Relaxed crystal structures

SiSe2 (P21/c), relaxed in r2SCAN+rVV10:
{"group": "P2_1/c", "cell": {"a": 6.877, "b": 16.45, "c": 11.982, "beta": 90.69}, "sites": [["Si", "4e", 0.1616, 0.1544, 0.2789], ["Si", "4e", 0.1658, 0.5034, 0.2927], ["Si", "4e", 0.3355, 0.1507, 0.7226], ["Si", "4e", 0.336, 0.693, 0.2247], ["Se", "4e", 0.0889, 0.6707, 0.0996], ["Se", "4e", 0.161, 0.2467, 0.1384], ["Se", "4e", 0.1617, 0.0274, 0.2011], ["Se", "4e", 0.2236, 0.1119, 0.8938], ["Se", "4e", 0.281, 0.0347, 0.6219], ["Se", "4e", 0.3379, 0.676, 0.7879], ["Se", "4e", 0.3324, 0.6092, 0.3758], ["Se", "4e", 0.4177, 0.171, 0.3986]]}

GeS2 (P21/c), relaxed in r2SCAN+rVV10:
{"group": "P2_1/c", "cell": {"a": 6.719, "b": 16.122, "c": 11.445, "beta": 90.79}, "sites": [["Ge", "4e", 0.1576, 0.1527, 0.279], ["Ge", "4e", 0.1734, 0.6925, 0.7761], ["Ge", "4e", 0.329, 0.1516, 0.7208], ["Ge", "4e", 0.3399, 0.5026, 0.7045], ["S", "4e", 0.0731, 0.1691, 0.5998], ["S", "4e", 0.1686, 0.6772, 0.2133], ["S", "4e", 0.1763, 0.6091, 0.622], ["S", "4e", 0.2213, 0.0364, 0.3779], ["S", "4e", 0.2727, 0.1129, 0.1053], ["S", "4e", 0.3293, 0.2442, 0.8633], ["S", "4e", 0.3332, 0.0257, 0.8006], ["S", "4e", 0.4202, 0.6677, 0.9019]]}

GeTe2 (P21/c), relaxed in r2SCAN+rVV10:
{"group": "P2_1/c", "cell": {"a": 7.53, "b": 18.446, "c": 12.41, "beta": 91.28}, "sites": [["Ge", "4e", 0.1746, 0.144, 0.281], ["Ge", "4e", 0.1498, 0.497, 0.3024], ["Ge", "4e", 0.3407, 0.1566, 0.7272], ["Ge", "4e", 0.3207, 0.6861, 0.2228], ["Te", "4e", 0.0826, 0.6433, 0.0834], ["Te", "4e", 0.133, 0.2451, 0.1385], ["Te", "4e", 0.1935, 0.0173, 0.1899], ["Te", "4e", 0.2261, 0.1178, 0.9146], ["Te", "4e", 0.2737, 0.0387, 0.6145], ["Te", "4e", 0.3176, 0.6803, 0.7885], ["Te", "4e", 0.3267, 0.6041, 0.3915], ["Te", "4e", 0.4263, 0.1757, 0.4155]]}

SnSe2 (P21/c), relaxed in r2SCAN+rVV10:
{"group": "P2_1/c", "cell": {"a": 7.44, "b": 18.048, "c": 11.907, "beta": 91.91}, "sites": [["Sn", "4e", 0.1971, 0.1437, 0.2823], ["Sn", "4e", 0.1486, 0.5002, 0.3025], ["Sn", "4e", 0.3568, 0.155, 0.7261], ["Sn", "4e", 0.2974, 0.6918, 0.2216], ["Se", "4e", 0.0576, 0.6486, 0.0811], ["Se", "4e", 0.1662, 0.2427, 0.1321], ["Se", "4e", 0.1934, 0.0158, 0.1917], ["Se", "4e", 0.2369, 0.115, 0.9153], ["Se", "4e", 0.2801, 0.0369, 0.6149], ["Se", "4e", 0.3029, 0.674, 0.7843], ["Se", "4e", 0.3116, 0.6106, 0.3956], ["Se", "4e", 0.4539, 0.1733, 0.4177]]}

SnS2 (P21/c), relaxed in r2SCAN+rVV10:
{"group": "P2_1/c", "cell": {"a": 7.19, "b": 17.338, "c": 11.441, "beta": 91.66}, "sites": [["Sn", "4e", 0.1992, 0.1447, 0.282], ["Sn", "4e", 0.1484, 0.5012, 0.2998], ["Sn", "4e", 0.3589, 0.154, 0.7221], ["Sn", "4e", 0.2971, 0.6937, 0.2215], ["S", "4e", 0.0545, 0.655, 0.0862], ["S", "4e", 0.1836, 0.2413, 0.1321], ["S", "4e", 0.1858, 0.0182, 0.1949], ["S", "4e", 0.2348, 0.1137, 0.9072], ["S", "4e", 0.2805, 0.0369, 0.6157], ["S", "4e", 0.3079, 0.6741, 0.7824], ["S", "4e", 0.3048, 0.6111, 0.3904], ["S", "4e", 0.4564, 0.17, 0.4129]]}
